Relaxed structures from a DFT study of gaseous Ni(C2H4)(CO)3; name: tricarbonyl(ethylene)nickel

They can include metastable forms and fragments. An ion may have rearranged or come apart. Learned potentials proposed many of the starting structures.

The neutral form of Ni(C2H4)(CO)3 (5 C, 4 H, 1 Ni and 3 O atoms, singlet), relaxed in ωB97X-D3(BJ):
13
pbc="F F F"
Ni -0.569 0.129 -0.195
C 1.524 -0.328 -0.209
C 1.13 -0.102 1.088
H 1.597 -1.343 -0.609
H 2.03 0.454 -0.781
H 0.881 -0.931 1.756
H 1.317 0.863 1.567
C -1.421 1.284 0.915
O -1.962 2.01 1.607
C -0.574 0.793 -1.884
O -0.587 1.212 -2.943
C -1.412 -1.52 -0.162
O -1.954 -2.521 -0.151

The cation of Ni(C2H4)(CO)3 (5 C, 4 H, 1 Ni and 3 O atoms, charge +1, doublet), relaxed in ωB97X-D3(BJ):
13
pbc="F F F"
Ni -0.625 -0.021 0.022
C 1.496 0.526 0.703
C 1.522 -0.773 0.298
H 1.769 1.343 0.025
H 1.368 0.787 1.76
H 1.818 -1.05 -0.72
H 1.418 -1.592 1.019
C -1.621 1.466 0.851
O -2.194 2.314 1.31
C -0.668 0.573 -1.872
O -0.65 0.908 -2.942
C -1.55 -1.751 -0.165
O -2.083 -2.731 -0.288

The anion of Ni(C2H4)(CO)3 (5 C, 4 H, 1 Ni and 3 O atoms, charge -1, doublet), relaxed in ωB97X-D3(BJ):
13
pbc="F F F"
Ni -1.665 0.125 -0.679
C 2.019 0.158 0.204
C 1.77 -0.448 1.365
H 1.195 0.389 -0.484
H 3.037 0.44 -0.093
H 0.744 -0.717 1.636
H 2.568 -0.694 2.078
C -1.795 1.13 0.775
O -1.852 1.786 1.734
C -1.552 0.881 -2.278
O -1.457 1.377 -3.327
C -1.553 -1.636 -0.52
O -1.457 -2.791 -0.41
